Relaxed crystal structures

Ba4Mn6BiSbAs6 (Immm), relaxed in r2SCAN:
{"group": "Immm", "cell": {"a": 4.29, "b": 4.278, "c": 50.51}, "sites": [["Ba", "4i", 0, 0, 0.057], ["Ba", "4i", 0, 0, 0.3151], ["Mn", "4j", 0.5, 0, 0.1194], ["Mn", "4j", 0.5, 0, 0.3807], ["Mn", "4j", 0.5, 0, 0.25], ["Bi", "2b", 0, 0.5, 0.5], ["Sb", "2d", 0.5, 0, 0.5], ["As", "4i", 0, 0, 0.4092], ["As", "4i", 0, 0, 0.1476], ["As", "4i", 0, 0, 0.2218]]}

Ba4Mn6BiSbAs6 (P4mm), relaxed in r2SCAN:
{"group": "P4mm", "cell": {"a": 4.208, "c": 25.886}, "sites": [["Ba", "1a", 0, 0, 0], ["Ba", "1a", 0, 0, 0.4882], ["Ba", "1b", 0.5, 0.5, 0.2344], ["Ba", "1b", 0.5, 0.5, 0.7453], ["Mn", "2c", 0.5, 0, 0.3584], ["Mn", "2c", 0.5, 0, 0.6165], ["Mn", "2c", 0.5, 0, 0.8747], ["Bi", "1a", 0, 0, 0.1341], ["Sb", "1b", 0.5, 0.5, 0.0971], ["As", "1a", 0, 0, 0.3013], ["As", "1a", 0, 0, 0.6727], ["As", "1a", 0, 0, 0.8186], ["As", "1b", 0.5, 0.5, 0.4144], ["As", "1b", 0.5, 0.5, 0.5602], ["As", "1b", 0.5, 0.5, 0.9316]]}
